Relaxed structures: Pnma Ca3SiO(110) on R-3m YOF(0001)

1 cell of Ca3SiO(110) on 6 of YOF(0001), with [001] along [10-10]; the film is strained by −1.1% and −1.4% in the plane and +0.7% along its normal. The learned potential PET-MAD placed the film on the substrate, for up to three pairs of terminations. DFT then relaxed up to 6 Å on each side of the interface, with the rest of the substrate held and the rest of the film rigid, and the same atoms of each slab alone.

The interface (54 Ca, 36 F, 54 O, 18 Si and 36 Y atoms), relaxed in r2SCAN+rVV10:
198
Lattice="0 6.5576 0 -11.3581 0 0 0 0 57.6" pbc="T T F"
F -9.463 1.097 6.863
F -5.676 1.097 6.863
F -1.891 1.097 6.863
F -11.356 4.375 6.863
F -7.569 4.375 6.863
F -3.784 4.375 6.863
Y -7.572 2.186 7.925
Y -3.786 2.186 7.925
Y 0 2.186 7.925
Y -9.465 5.464 7.925
Y -5.679 5.464 7.925
Y -1.893 5.464 7.925
O -11.357 0 8.496
O -7.571 0 8.496
O -3.784 0 8.496
O -9.464 3.279 8.496
O -5.678 3.279 8.496
O -1.892 3.279 8.496
O -7.572 2.186 10.181
O -3.786 2.186 10.181
O 0 2.186 10.181
O -9.464 5.465 10.181
O -5.679 5.465 10.181
O -1.893 5.465 10.181
Y -7.573 0.001 10.744
Y -3.787 0.001 10.744
Y -0.001 0.001 10.744
Y -9.466 3.279 10.744
Y -5.68 3.279 10.744
Y -1.894 3.279 10.744
F -9.465 1.093 11.803
F -5.679 1.093 11.803
F -1.893 1.093 11.803
F -7.572 4.372 11.803
F -3.786 4.372 11.803
F 0 4.372 11.803
F -7.572 0 13.16
F -3.786 0 13.16
F 0 0 13.16
F -9.465 3.279 13.16
F -5.679 3.279 13.16
F -1.893 3.279 13.16
Y -9.465 1.093 14.206
Y -5.679 1.093 14.206
Y -1.893 1.093 14.206
Y -7.572 4.372 14.206
Y -3.786 4.372 14.206
Y 0 4.372 14.206
O -7.572 2.186 14.762
O -3.786 2.186 14.762
O 0 2.186 14.762
O -9.465 5.465 14.762
O -5.679 5.465 14.762
O -1.893 5.465 14.762
O -9.465 1.093 16.479
O -5.679 1.093 16.479
O -1.893 1.093 16.479
O -7.572 4.372 16.479
O -3.786 4.372 16.479
O 0 4.372 16.479
Y -7.572 2.186 17.034
Y -3.786 2.186 17.034
Y 0 2.186 17.034
Y -9.465 5.465 17.034
Y -5.679 5.465 17.034
Y -1.893 5.465 17.034
F -7.572 0 18.08
F -3.786 0 18.08
F 0 0 18.08
F -9.465 3.279 18.08
F -5.679 3.279 18.08
F -1.893 3.279 18.08
F -11.353 2.195 19.433
F -7.554 2.211 19.449
F -9.455 5.446 19.434
F -5.67 5.482 19.44
F -1.885 5.461 19.437
F -3.786 2.2 19.453
Y -11.334 0.003 20.447
Y -7.56 0.006 20.518
Y -3.786 0.019 20.482
Y -9.411 3.281 20.508
Y -5.682 3.311 20.508
Y -1.9 3.285 20.477
O -9.456 1.078 20.993
O -1.86 1.094 21.026
O -11.337 4.36 21.043
O -5.689 1.109 21.069
O -7.549 4.417 21.079
O -3.783 4.407 21.062
O -3.743 0.054 22.717
O -1.929 3.271 22.724
O -11.33 6.555 22.732
O -9.38 3.215 22.772
O -5.646 3.318 22.752
O -7.602 0.067 22.877
Y -0.043 4.372 23.249
Y -9.508 1.081 23.291
Y -1.862 1.09 23.268
Y -5.626 1.156 23.34
Y -3.786 4.444 23.339
Y -7.494 4.406 23.461
F -1.876 5.48 24.314
F -5.586 5.68 24.319
F -0.022 2.311 24.415
F -3.611 2.087 24.496
F -9.708 4.968 24.628
F -9.286 0.877 25.468
Ca -9.727 3.034 26.053
Si -6.773 3.122 26.128
Ca -7.439 0.149 26.641
Ca -4.138 1.964 26.729
O -4.966 0.193 27.84
O -10.486 3.368 27.977
Ca -5.551 4.709 28.641
Ca -0.127 5.011 28.945
Ca -8.604 3.513 29.122
Ca -0.027 1.817 29.241
Si -2.892 3.257 29.174
Si -8.697 0.086 29.31
Ca -3.122 0.113 29.291
Ca -6.033 1.428 29.357
O -1.065 0.04 30.421
O -6.686 3.367 30.434
Ca -4.792 3.262 31.786
Ca -1.955 4.905 31.751
Ca -7.445 5.15 31.76
Ca -10.463 6.45 31.808
Si -4.76 0.088 31.886
Ca -7.831 1.896 31.914
Si -10.526 3.345 31.885
Ca -1.893 1.634 31.974
O -8.587 0.077 33.196
O -2.907 3.356 33.196
Ca -3.947 5.045 34.429
Ca -9.685 1.669 34.507
Si -6.683 3.368 34.542
Si -1.027 0.086 34.574
Ca -6.691 0.289 34.558
Ca -1.007 3.569 34.552
Ca -9.383 4.952 34.613
Ca -3.753 1.768 34.693
O -4.804 0.077 35.923
O -10.482 3.356 35.923
Ca -0.219 1.759 37.233
Ca -5.849 4.943 37.153
Si -8.578 0.068 37.271
Ca -8.593 3.146 37.289
Si -2.923 3.343 37.303
Ca -11.275 5.042 37.338
Ca -2.91 6.425 37.283
Ca -5.655 1.666 37.416
O -1.017 0.077 38.649
O -6.696 3.356 38.649
Ca -7.736 5.045 39.882
Si -4.816 0.086 40.027
Ca -10.48 0.289 40.011
Ca -2.116 1.669 39.96
Si -10.472 3.368 39.995
Ca -4.796 3.569 40.005
Ca -7.541 1.768 40.145
Ca -1.813 4.952 40.066
O -8.592 0.077 41.376
O -2.913 3.356 41.376
Ca -9.637 4.943 42.606
Si -1.009 0.068 42.724
Ca -4.007 1.759 42.686
Ca -1.024 3.146 42.742
Ca -6.699 6.425 42.736
Si -6.711 3.343 42.755
Ca -3.706 5.042 42.791
Ca -9.443 1.666 42.868
O -4.806 0.077 44.102
O -10.484 3.356 44.102
Si -2.884 3.34 45.343
Ca -0.167 5.045 45.335
Si -8.618 0.085 45.43
Ca -8.591 3.55 45.449
Ca -5.517 4.81 45.437
Ca -2.928 0.318 45.533
Ca -5.975 1.56 45.472
Ca -0.059 1.808 45.597
O -6.709 3.317 46.781
O -1 0.104 46.878
Ca -2.032 4.803 47.942
Si -10.59 3.443 48.017
Ca -10.325 6.486 48.004
Ca -7.277 5.196 48.065
Ca -4.852 2.95 48.216
Si -4.628 6.519 48.171
Ca -8.01 1.994 48.319
Ca -1.893 1.642 48.593
O -2.964 3.369 49.352
O -8.534 6.521 49.48
Ca -9.33 4.586 50.525
Si -6.693 3.522 50.665
Ca -3.99 4.604 50.736
Ca -6.704 0.447 50.756

The strained slab of Pnma Ca3SiO(110) alone (54 Ca, 18 O and 18 Si atoms), relaxed in r2SCAN+rVV10:
90
Lattice="0 6.5576 0 -11.3581 0 0 0 0 38.4" pbc="T T F"
Ca -9.384 2.147 7.109
Si -6.695 3.219 7.145
Ca -6.669 6.319 7.069
Ca -4.049 2.151 7.285
O -4.838 0.231 8.358
O -10.42 3.354 8.505
Ca -0.126 5.077 9.285
Ca -5.392 4.77 9.503
Ca -8.534 3.768 9.635
Si -8.729 0.224 9.656
Ca -3.055 0.247 9.845
Ca -6.069 1.559 9.759
Si -2.801 3.279 9.788
Ca -11.331 1.935 9.933
O -1.011 0.062 10.966
O -6.66 3.421 11.055
Ca -1.932 4.896 12.241
Ca -10.435 6.417 12.315
Si -4.755 0.087 12.398
Ca -7.84 1.918 12.411
Ca -4.777 3.194 12.396
Ca -7.402 5.154 12.389
Si -10.484 3.382 12.497
Ca -1.849 1.63 12.566
O -8.562 0.103 13.744
O -2.883 3.381 13.744
Ca -3.923 5.071 14.977
Si -1.003 0.112 15.123
Ca -6.667 0.315 15.106
Ca -9.661 1.695 15.055
Si -6.658 3.394 15.09
Ca -0.983 3.595 15.1
Ca -3.728 1.794 15.241
Ca -9.358 4.978 15.161
O -4.779 0.103 16.471
O -10.458 3.382 16.471
Ca -5.824 4.969 17.701
Si -8.554 0.094 17.819
Ca -0.194 1.784 17.781
Ca -8.569 3.172 17.837
Ca -2.886 6.451 17.831
Si -2.898 3.369 17.851
Ca -11.251 5.068 17.886
Ca -5.63 1.691 17.964
O -0.993 0.103 19.197
O -6.671 3.381 19.197
Ca -7.712 5.071 20.43
Ca -2.091 1.695 20.508
Si -10.447 3.394 20.543
Si -4.791 0.112 20.575
Ca -10.455 0.315 20.559
Ca -4.771 3.595 20.553
Ca -1.789 4.978 20.614
Ca -7.517 1.794 20.694
O -8.568 0.103 21.924
O -2.888 3.382 21.924
Ca -3.983 1.784 23.234
Ca -9.613 4.969 23.154
Si -0.984 0.094 23.272
Ca -0.999 3.172 23.29
Si -6.687 3.369 23.304
Ca -3.681 5.068 23.339
Ca -6.674 6.451 23.284
Ca -9.419 1.691 23.417
O -4.781 0.103 24.65
O -10.46 3.381 24.65
Si -2.86 3.366 25.892
Ca -0.142 5.071 25.883
Si -8.593 0.111 25.978
Ca -5.951 1.586 26.02
Ca -8.567 3.576 25.997
Ca -5.493 4.835 25.985
Ca -2.903 0.344 26.081
Ca -0.035 1.834 26.145
O -6.685 3.343 27.329
O -0.975 0.13 27.427
Ca -2.008 4.829 28.49
Si -10.566 3.469 28.565
Ca -7.252 5.222 28.613
Ca -10.3 6.512 28.552
Si -4.603 6.545 28.719
Ca -4.827 2.976 28.764
Ca -7.985 2.019 28.868
Ca -1.868 1.667 29.141
O -2.939 3.395 29.9
O -8.509 6.546 30.028
Ca -9.306 4.612 31.073
Si -6.668 3.548 31.213
Ca -6.679 0.473 31.304
Ca -3.966 4.63 31.284

The interface (54 Ca, 36 F, 54 O, 18 Si and 36 Y atoms), relaxed in r2SCAN+rVV10:
198
Lattice="0 6.5576 0 -11.3581 0 0 0 0 57.6" pbc="T T F"
F -9.463 1.097 6.847
F -5.676 1.097 6.847
F -1.891 1.097 6.847
F -11.356 4.375 6.847
F -7.569 4.375 6.847
F -3.784 4.375 6.847
Y -7.572 2.186 7.91
Y -3.786 2.186 7.91
Y 0 2.186 7.91
Y -9.465 5.464 7.91
Y -5.679 5.464 7.91
Y -1.893 5.464 7.91
O -11.357 0 8.481
O -7.571 0 8.481
O -3.784 0 8.481
O -9.464 3.279 8.481
O -5.678 3.279 8.481
O -1.892 3.279 8.481
O -7.572 2.186 10.166
O -3.786 2.186 10.166
O 0 2.186 10.166
O -9.464 5.465 10.166
O -5.679 5.465 10.166
O -1.893 5.465 10.166
Y -7.573 0.001 10.728
Y -3.787 0.001 10.728
Y -0.001 0.001 10.728
Y -9.466 3.279 10.728
Y -5.68 3.279 10.728
Y -1.894 3.279 10.728
F -9.465 1.093 11.788
F -5.679 1.093 11.788
F -1.893 1.093 11.788
F -7.572 4.372 11.788
F -3.786 4.372 11.788
F 0 4.372 11.788
F -7.572 0 13.144
F -3.786 0 13.144
F 0 0 13.144
F -9.465 3.279 13.144
F -5.679 3.279 13.144
F -1.893 3.279 13.144
Y -9.465 1.093 14.19
Y -5.679 1.093 14.19
Y -1.893 1.093 14.19
Y -7.572 4.372 14.19
Y -3.786 4.372 14.19
Y 0 4.372 14.19
O -7.572 2.186 14.746
O -3.786 2.186 14.746
O 0 2.186 14.746
O -9.465 5.465 14.746
O -5.679 5.465 14.746
O -1.893 5.465 14.746
O -9.465 1.093 16.463
O -5.679 1.093 16.463
O -1.893 1.093 16.463
O -7.572 4.372 16.463
O -3.786 4.372 16.463
O 0 4.372 16.463
Y -7.572 2.186 17.019
Y -3.786 2.186 17.019
Y 0 2.186 17.019
Y -9.465 5.465 17.019
Y -5.679 5.465 17.019
Y -1.893 5.465 17.019
F -7.572 0 18.065
F -3.786 0 18.065
F 0 0 18.065
F -9.465 3.279 18.065
F -5.679 3.279 18.065
F -1.893 3.279 18.065
F -7.567 2.196 19.418
F -3.77 2.21 19.435
F -0.001 2.201 19.438
F -5.669 5.448 19.42
F -9.458 5.462 19.422
F -1.887 5.482 19.425
Y -7.55 0.005 20.431
Y -3.776 0.007 20.503
Y -0.003 0.02 20.466
Y -9.474 3.287 20.46
Y -5.626 3.281 20.494
Y -1.897 3.311 20.491
O -9.435 1.096 21.01
O -5.672 1.079 20.981
O -11.357 4.408 21.045
O -7.552 4.362 21.029
O -1.904 1.109 21.054
O -3.764 4.415 21.066
O -7.549 0.001 22.716
O -11.317 0.055 22.703
O -9.504 3.275 22.706
O -1.858 3.317 22.735
O -5.597 3.214 22.761
O -3.817 0.069 22.861
Y -7.618 4.375 23.233
Y -9.438 1.093 23.253
Y -5.725 1.077 23.282
Y -1.842 1.156 23.327
Y -0.001 4.444 23.324
Y -3.705 4.406 23.441
F -9.447 5.481 24.302
F -1.803 5.676 24.3
F -7.603 2.322 24.4
F -11.183 2.089 24.481
F -5.908 4.998 24.59
F -5.524 0.9 25.464
Ca -5.944 3.067 26.023
Si -2.991 3.112 26.106
Ca -3.682 0.144 26.622
Ca -0.352 1.955 26.717
O -1.168 0.177 27.827
O -6.701 3.333 27.955
Ca -1.778 4.701 28.632
Ca -7.728 4.921 29
Ca -4.815 3.494 29.095
Ca -7.569 1.74 29.18
Si -10.471 3.24 29.17
Si -4.901 0.042 29.302
Ca -10.692 0.084 29.273
Ca -2.239 1.407 29.338
O -8.642 0.023 30.408
O -2.905 3.338 30.42
Si -6.741 3.331 31.843
Ca -1.01 3.25 31.765
Ca -9.574 4.96 31.806
Ca -3.692 5.093 31.78
Ca -6.688 6.426 31.804
Si -0.988 0.061 31.883
Ca -9.437 1.683 31.901
Ca -4.033 1.841 31.861
O -4.812 0.059 33.183
O -10.492 3.338 33.183
Ca -5.852 1.749 34.416
Si -8.588 0.072 34.529
Ca -2.912 0.273 34.539
Ca -8.596 3.551 34.545
Ca -0.232 4.93 34.494
Ca -11.288 1.656 34.6
Si -2.932 3.348 34.562
Ca -5.658 5.029 34.68
O -1.029 0.06 35.91
O -6.708 3.338 35.91
Ca -7.754 1.646 37.14
Ca -2.123 5.02 37.22
Si -4.828 0.047 37.29
Ca -1.822 1.746 37.325
Ca -4.815 3.129 37.27
Si -10.483 3.329 37.258
Ca -10.498 6.407 37.276
Ca -7.56 4.927 37.403
O -8.601 0.059 38.636
O -2.922 3.338 38.636
Ca -9.641 1.749 39.869
Ca -4.021 4.93 39.947
Si -1.018 0.072 39.982
Ca -6.701 0.273 39.992
Si -6.721 3.348 40.014
Ca -1.026 3.551 39.998
Ca -3.718 1.656 40.053
Ca -9.446 5.029 40.133
O -4.818 0.06 41.363
O -10.497 3.338 41.363
Ca -0.184 1.646 42.593
Si -8.616 0.047 42.743
Ca -8.604 3.129 42.723
Si -2.914 3.329 42.711
Ca -5.912 5.02 42.673
Ca -2.929 6.407 42.729
Ca -5.611 1.746 42.778
Ca -11.348 4.927 42.856
O -1.031 0.059 44.089
O -6.711 3.338 44.089
Ca -2.071 1.749 45.322
Ca -7.764 5.038 45.316
Si -4.794 0.102 45.4
Si -10.489 3.334 45.351
Ca -4.811 3.547 45.441
Ca -10.492 0.312 45.516
Ca -1.776 4.95 45.52
Ca -7.608 1.781 45.556
O -2.914 3.341 46.761
O -8.569 0.093 46.859
Ca -9.604 4.804 47.944
Si -6.792 3.424 47.982
Ca -6.532 6.478 47.98
Ca -3.494 5.17 48.098
Ca -4.186 1.948 48.242
Ca -1.059 2.93 48.207
Si -0.842 6.508 48.186
Ca -9.456 1.649 48.561
O -10.534 3.365 49.346
O -4.761 6.504 49.47
Ca -5.563 4.544 50.5
Si -2.919 3.498 50.649
Ca -0.223 4.602 50.719
Ca -2.965 0.451 50.771

The strained slab of Pnma Ca3SiO(110) alone (54 Ca, 18 O and 18 Si atoms), relaxed in r2SCAN+rVV10:
90
Lattice="0 6.5576 0 -11.3581 0 0 0 0 38.4" pbc="T T F"
Ca -2.858 6.307 7.046
Ca -5.585 2.136 7.094
Si -2.899 3.217 7.133
Ca -0.25 2.161 7.284
O -1.043 0.227 8.347
O -6.633 3.337 8.489
Ca -7.711 5.035 9.323
Ca -1.62 4.776 9.519
Si -4.937 0.212 9.644
Ca -4.749 3.767 9.616
Ca -2.279 1.557 9.731
Ca -10.629 0.234 9.836
Si -10.381 3.275 9.8
Ca -7.532 1.902 9.904
O -8.59 0.057 10.961
O -2.881 3.401 11.047
Ca -4.046 1.854 12.348
Ca -9.545 4.935 12.282
Ca -6.662 6.397 12.32
Si -0.988 0.064 12.402
Ca -0.997 3.179 12.383
Ca -3.652 5.089 12.429
Ca -9.394 1.668 12.517
Si -6.694 3.38 12.461
O -4.787 0.089 13.738
O -10.466 3.368 13.737
Ca -5.827 1.779 14.97
Ca -0.207 4.96 15.048
Si -8.562 0.102 15.083
Ca -2.887 0.302 15.093
Si -2.907 3.377 15.116
Ca -8.571 3.58 15.099
Ca -11.262 1.686 15.154
Ca -5.632 5.059 15.234
O -1.004 0.089 16.465
O -6.683 3.368 16.464
Ca -7.728 1.676 17.694
Si -4.802 0.077 17.844
Ca -4.79 3.159 17.825
Si -10.458 3.359 17.812
Ca -2.098 5.05 17.774
Ca -10.473 6.437 17.831
Ca -1.797 1.775 17.879
Ca -7.534 4.956 17.957
O -8.575 0.089 19.19
O -2.897 3.368 19.19
Ca -9.616 1.779 20.423
Si -0.993 0.102 20.536
Ca -6.675 0.302 20.546
Ca -3.995 4.96 20.501
Ca -3.693 1.686 20.607
Si -6.695 3.377 20.569
Ca -1.001 3.58 20.552
Ca -9.421 5.059 20.687
O -4.792 0.089 21.917
O -10.472 3.368 21.917
Ca -0.159 1.676 23.147
Ca -5.887 5.05 23.227
Si -8.591 0.077 23.297
Ca -5.585 1.775 23.332
Ca -8.578 3.159 23.277
Si -2.889 3.359 23.265
Ca -2.903 6.437 23.283
Ca -11.323 4.956 23.41
O -1.006 0.089 24.643
O -6.685 3.368 24.643
Ca -2.046 1.779 25.876
Si -10.463 3.363 25.905
Ca -7.739 5.068 25.87
Si -4.769 0.132 25.954
Ca -4.785 3.577 25.996
Ca -10.466 0.342 26.07
Ca -7.583 1.81 26.11
Ca -1.751 4.979 26.075
O -2.889 3.371 27.316
O -8.544 0.123 27.413
Si -6.767 3.454 28.536
Ca -9.578 4.833 28.498
Ca -6.507 6.508 28.535
Ca -3.468 5.199 28.652
Si -0.817 6.537 28.74
Ca -4.161 1.977 28.796
Ca -1.033 2.96 28.761
Ca -9.431 1.679 29.115
O -10.508 3.395 29.9
O -4.736 6.534 30.024
Ca -5.538 4.574 31.054
Si -2.894 3.528 31.203
Ca -2.94 0.48 31.325
Ca -0.197 4.632 31.274

The interface (54 Ca, 36 F, 54 O, 18 Si and 36 Y atoms), relaxed in r2SCAN+rVV10:
198
Lattice="0 6.5576 0 -11.3581 0 0 0 0 57.6" pbc="T T F"
F -9.463 1.097 6.798
F -5.676 1.097 6.798
F -1.891 1.097 6.798
F -11.356 4.375 6.798
F -7.569 4.375 6.798
F -3.784 4.375 6.798
Y -7.572 2.186 7.86
Y -3.786 2.186 7.86
Y 0 2.186 7.86
Y -9.465 5.464 7.86
Y -5.679 5.464 7.86
Y -1.893 5.464 7.86
O -11.357 0 8.431
O -7.571 0 8.431
O -3.784 0 8.431
O -9.464 3.279 8.431
O -5.678 3.279 8.431
O -1.892 3.279 8.431
O -7.572 2.186 10.116
O -3.786 2.186 10.116
O 0 2.186 10.116
O -9.464 5.465 10.116
O -5.679 5.465 10.116
O -1.893 5.465 10.116
Y -7.573 0.001 10.678
Y -3.787 0.001 10.678
Y -0.001 0.001 10.678
Y -9.466 3.279 10.678
Y -5.68 3.279 10.678
Y -1.894 3.279 10.678
F -9.465 1.093 11.738
F -5.679 1.093 11.738
F -1.893 1.093 11.738
F -7.572 4.372 11.738
F -3.786 4.372 11.738
F 0 4.372 11.738
F -7.572 0 13.094
F -3.786 0 13.094
F 0 0 13.094
F -9.465 3.279 13.094
F -5.679 3.279 13.094
F -1.893 3.279 13.094
Y -9.465 1.093 14.14
Y -5.679 1.093 14.14
Y -1.893 1.093 14.14
Y -7.572 4.372 14.14
Y -3.786 4.372 14.14
Y 0 4.372 14.14
O -7.572 2.186 14.696
O -3.786 2.186 14.696
O 0 2.186 14.696
O -9.465 5.465 14.696
O -5.679 5.465 14.696
O -1.893 5.465 14.696
O -9.465 1.093 16.413
O -5.679 1.093 16.413
O -1.893 1.093 16.413
O -7.572 4.372 16.413
O -3.786 4.372 16.413
O 0 4.372 16.413
Y -7.572 2.186 16.969
Y -3.786 2.186 16.969
Y 0 2.186 16.969
Y -9.465 5.465 16.969
Y -5.679 5.465 16.969
Y -1.893 5.465 16.969
F -7.572 0 18.015
F -3.786 0 18.015
F 0 0 18.015
F -9.465 3.279 18.015
F -5.679 3.279 18.015
F -1.893 3.279 18.015
F -11.351 2.176 19.366
F -7.567 2.163 19.382
F -3.807 2.18 19.384
F -9.443 5.459 19.381
F -5.699 5.456 19.36
F -1.899 5.484 19.38
Y -0.029 0.006 20.417
Y -5.642 3.239 20.439
Y -9.467 3.263 20.395
Y -1.918 3.305 20.398
Y -7.58 6.531 20.411
Y -3.779 0.006 20.466
O -11.344 4.359 20.939
O -5.699 1.022 21.004
O -9.472 1.087 20.997
O -1.907 1.131 20.986
O -7.525 4.333 20.985
O -3.825 4.409 20.963
O -1.92 3.39 22.611
O -0.037 6.533 22.644
O -9.454 3.29 22.651
O -7.666 6.484 22.737
O -5.615 3.146 22.753
O -3.741 0.055 22.861
Y -9.533 1.073 23.242
Y -7.573 4.286 23.183
Y -0.001 4.347 23.203
Y -5.769 0.965 23.296
Y -1.815 1.259 23.306
Y -3.799 4.406 23.332
F -11.249 2.22 24.169
F -7.555 2.267 24.4
F -5.874 5.175 24.401
F -9.822 5.493 24.563
F -1.449 6.557 25.042
F -5.176 1.066 25.392
Ca -5.693 3.172 26.044
Si -2.751 3.647 25.951
Ca -3.268 0.311 26.533
Ca -0.129 5.362 26.579
O -0.975 0.398 27.863
O -6.48 3.78 27.894
Ca -1.689 2.437 28.542
Ca -7.506 5.428 28.889
Si -10.298 3.918 29.102
Ca -4.598 3.954 29.057
Si -4.663 0.514 29.205
Ca -10.462 0.715 29.218
Ca -7.345 2.255 29.204
Ca -1.855 5.717 29.458
O -8.423 0.532 30.372
O -2.69 3.785 30.404
Ca -3.636 2.011 31.594
Ca -0.788 3.59 31.741
Ca -9.385 5.421 31.73
Ca -6.463 0.335 31.755
Si -6.492 3.776 31.821
Si -0.767 0.505 31.907
Ca -9.181 2.138 31.917
Ca -3.654 5.254 32.004
O -4.587 0.498 33.157
O -10.266 3.777 33.157
Ca -5.627 2.188 34.39
Si -8.362 0.511 34.503
Ca -2.687 0.712 34.513
Si -2.707 3.787 34.535
Ca -8.37 3.989 34.519
Ca -0.007 5.369 34.468
Ca -11.062 2.095 34.574
Ca -5.432 5.468 34.654
O -0.803 0.499 35.884
O -6.483 3.777 35.884
Ca -7.528 2.085 37.114
Ca -4.59 3.568 37.244
Si -10.258 3.768 37.232
Ca -1.898 5.459 37.194
Ca -10.273 0.288 37.25
Si -4.602 0.486 37.264
Ca -1.597 2.185 37.299
Ca -7.334 5.366 37.377
O -8.375 0.498 38.61
O -2.697 3.777 38.61
Ca -9.415 2.188 39.843
Ca -3.795 5.369 39.921
Si -0.793 0.511 39.956
Ca -6.475 0.712 39.965
Ca -3.493 2.095 40.027
Si -6.495 3.787 39.988
Ca -0.801 3.989 39.971
Ca -9.221 5.468 40.106
O -4.592 0.499 41.337
O -10.272 3.777 41.337
Ca -11.317 2.085 42.567
Ca -5.687 5.459 42.647
Ca -2.703 0.288 42.703
Si -8.391 0.486 42.717
Ca -8.378 3.568 42.697
Si -2.688 3.768 42.685
Ca -5.385 2.185 42.752
Ca -11.123 5.366 42.829
O -0.806 0.498 44.063
O -6.485 3.777 44.063
Si -4.604 0.505 45.347
Ca -1.846 2.188 45.296
Si -10.288 3.754 45.342
Ca -7.542 5.423 45.344
Ca -4.589 4.027 45.389
Ca -10.275 0.726 45.47
Ca -7.346 2.141 45.542
Ca -1.642 5.456 45.601
O -2.725 3.778 46.743
O -8.373 0.477 46.865
Ca -3.794 2.057 47.801
Ca -9.48 5.236 47.914
Si -6.531 3.763 47.964
Si -0.772 0.372 48.134
Ca -6.422 0.266 48.202
Ca -0.905 3.415 48.232
Ca -3.618 5.325 48.405
Ca -9.296 2.084 48.488
O -10.349 3.794 49.334
O -4.574 0.785 49.481
Ca -5.379 2.78 50.497
Ca -2.625 0.831 50.668
Si -2.689 3.825 50.755
Ca -11.351 4.912 50.817

The strained slab of Pnma Ca3SiO(110) alone (54 Ca, 18 O and 18 Si atoms), relaxed in r2SCAN+rVV10:
90
Lattice="0 6.5576 0 -11.3581 0 0 0 0 38.4" pbc="T T F"
Ca -5.43 2.669 6.978
Ca -2.817 0.175 7.117
Si -2.744 3.723 7.056
Ca -0.061 4.783 7.318
O -0.875 0.187 8.341
O -6.451 3.732 8.484
Ca -1.79 2.208 9.38
Ca -7.469 5.441 9.361
Si -4.669 0.607 9.642
Ca -4.56 4.058 9.639
Ca -10.406 0.654 9.683
Si -10.249 3.766 9.816
Ca -7.333 2.292 9.886
Ca -1.734 5.488 9.984
O -8.408 0.471 10.935
O -2.706 3.728 11.081
Ca -3.737 2.006 12.203
Ca -6.489 0.25 12.335
Ca -9.398 5.353 12.279
Si -0.809 0.447 12.44
Ca -0.814 3.515 12.401
Ca -9.222 2.071 12.489
Si -6.487 3.749 12.455
Ca -3.606 5.241 12.611
O -4.601 0.452 13.748
O -10.28 3.731 13.748
Ca -5.641 2.142 14.981
Si -8.377 0.465 15.094
Ca -2.701 0.665 15.104
Si -2.721 3.74 15.126
Ca -8.385 3.943 15.11
Ca -0.021 5.323 15.059
Ca -11.077 2.049 15.165
Ca -5.446 5.422 15.245
O -0.818 0.452 16.475
O -6.497 3.731 16.475
Ca -7.542 2.039 17.705
Ca -10.287 0.242 17.841
Ca -4.604 3.522 17.835
Si -10.272 3.722 17.823
Ca -1.912 5.413 17.785
Si -4.616 0.44 17.855
Ca -1.611 2.138 17.89
Ca -7.348 5.319 17.968
O -8.389 0.452 19.201
O -2.711 3.731 19.201
Ca -9.43 2.142 20.434
Si -0.807 0.465 20.547
Ca -3.81 5.323 20.512
Ca -6.489 0.665 20.557
Ca -3.507 2.049 20.618
Si -6.509 3.74 20.579
Ca -0.815 3.943 20.563
Ca -9.235 5.422 20.698
O -4.606 0.452 21.928
O -10.286 3.731 21.928
Ca -11.331 2.039 23.158
Ca -5.701 5.413 23.238
Ca -2.717 0.242 23.294
Si -8.405 0.44 23.308
Ca -5.4 2.138 23.343
Ca -8.392 3.522 23.288
Si -2.703 3.722 23.276
Ca -11.137 5.319 23.42
O -0.82 0.452 24.654
O -6.5 3.731 24.654
Si -4.618 0.459 25.938
Ca -1.86 2.142 25.887
Si -10.302 3.708 25.933
Ca -7.556 5.377 25.935
Ca -4.604 3.981 25.98
Ca -10.289 0.68 26.061
Ca -7.361 2.095 26.134
Ca -1.656 5.41 26.192
O -2.739 3.732 27.334
O -8.387 0.431 27.456
Ca -3.808 2.011 28.392
Ca -9.495 5.19 28.505
Si -6.545 3.717 28.555
Si -0.787 0.326 28.725
Ca -6.436 0.22 28.793
Ca -0.919 3.369 28.823
Ca -3.632 5.279 28.996
Ca -9.311 2.038 29.079
O -10.363 3.748 29.925
O -4.588 0.739 30.072
Ca -5.393 2.734 31.088
Ca -2.64 0.785 31.259
Si -2.703 3.779 31.346
Ca -0.008 4.866 31.408
